Relaxed surfaces of InAsO4 (Pnma)

Miller indices refer to the conventional cell with roughly a = 9.3 Å, b = 6.9 Å, c = 4.9 Å. A slab's termination, or an adsorbate's site, needn't be the most stable one. Unless it was free, the lattice is the bulk crystal's, which may come from another functional.

A (100) slab (8 As, 8 In and 32 O atoms), relaxed in r2SCAN+rVV10:
48
Lattice="4.9 0 0 0 6.9236 0 0 0 32.9672" pbc="T T F"
O 3.951 1.351 8.241
O 1.242 2.74 8.239
O 2.931 5.171 8.279
In 3.245 3.205 8.505
O 1.33 6.822 8.731
As 0.592 1.351 8.951
As 2.425 5.589 9.879
O 3.243 4.004 10.489
O 0.508 1.744 10.627
O 3.246 6.83 10.635
O 0.958 5.273 10.737
In 4.868 3.559 11.763
In 4.868 0.046 11.911
O 3.929 1.835 12.902
O 1.633 3.245 12.981
O 1.661 0.348 13.079
O 4.552 5.226 13.111
As 2.325 1.822 13.502
As 4.807 5.241 14.81
O 2.146 1.835 15.21
O 4.13 3.812 15.334
O 4.129 6.698 15.272
O 1.523 5.249 15.353
In 2.448 0.077 16.448
In 2.452 3.539 16.519
O 0.77 0.35 17.633
O 3.377 1.787 17.614
O 0.771 3.236 17.695
O 2.754 5.297 17.757
As 0.093 1.779 18.157
As 2.575 5.284 19.465
O 0.348 1.764 19.857
O 3.239 3.809 19.888
O 3.267 6.707 19.986
O 0.971 5.297 20.065
In 0.032 3.508 21.056
In 0.032 0.097 21.204
O 3.942 1.811 22.23
O 1.654 3.368 22.332
O 4.392 5.205 22.341
O 1.657 0.542 22.479
As 2.475 2.128 23.088
As 4.308 4.813 24.016
O 3.57 3.36 24.237
In 1.655 6.666 24.462
O 1.969 1.71 24.688
O 0.949 4.812 24.726
O 3.658 6.201 24.728

A (110) slab (12 As, 12 In and 48 O atoms), relaxed in r2SCAN+rVV10 with the first 32 atoms held:
72
Lattice="4.9 0 0 0 11.6052 0 0 0 30.1148" pbc="T T F"
O 0.776 4.676 11.367
O 0.313 2.052 11.521
O 1.519 7.74 11.607
O 1.674 10.824 11.832
O 4.124 8.649 12.726
O 3.969 0.128 12.952
O 2.763 5.815 13.037
O 3.226 3.192 13.191
As 2.356 11.287 13.283
In 0 2.065 13.668
In 2.45 7.868 13.668
O 1.674 0.938 14.145
As 2.544 4.449 14.053
O 2.137 9.92 14.299
O 0.931 4.002 14.385
O 0.776 7.086 14.61
O 3.226 4.912 15.505
O 3.381 7.996 15.73
O 4.587 2.078 15.815
O 4.124 11.06 15.97
As 0.094 7.55 16.062
In 0 4.131 16.447
In 2.45 9.933 16.447
As 4.806 0.712 16.831
O 0.776 8.806 16.923
O 0.313 6.183 17.078
O 1.519 0.265 17.163
O 1.674 3.349 17.388
O 4.124 1.175 18.283
O 3.969 4.259 18.508
O 2.763 9.946 18.594
O 3.226 7.323 18.748
O 2.605 5.305 6.767
O 1.502 8.111 7.105
O 2.65 1.748 7.444
O 3.491 10.693 7.504
As 2.428 6.795 7.644
O 3.954 7.439 7.835
In 0.036 9.282 8.045
In 2.449 3.724 8.143
As 2.683 0.308 8.344
O 1.133 11.255 8.724
O 0.647 3.079 8.974
O 1.718 6.041 9.004
O 3.345 0.732 9.842
O 3.348 3.901 10.145
O 4.706 9.458 10.187
As 0.071 3.436 10.511
O 4.144 6.846 10.525
In 0.086 11.572 10.782
In 2.423 5.823 10.933
As 4.806 8.147 11.295
As 2.356 3.852 18.82
In 4.873 6.176 19.181
In 2.536 0.426 19.333
O 1.694 5.152 19.59
As 2.521 8.562 19.603
O 2.256 2.54 19.928
O 0.898 8.098 19.97
O 0.895 11.267 20.273
O 4.168 5.957 21.111
O 3.097 8.92 21.141
O 3.583 0.744 21.391
As 0.233 0.085 21.771
In 4.899 8.275 21.971
In 2.486 2.717 22.07
O 1.504 4.559 22.28
As 4.878 5.204 22.471
O 1.041 1.306 22.611
O 0.2 10.25 22.671
O 3.952 3.888 23.01
O 0.155 6.693 23.348
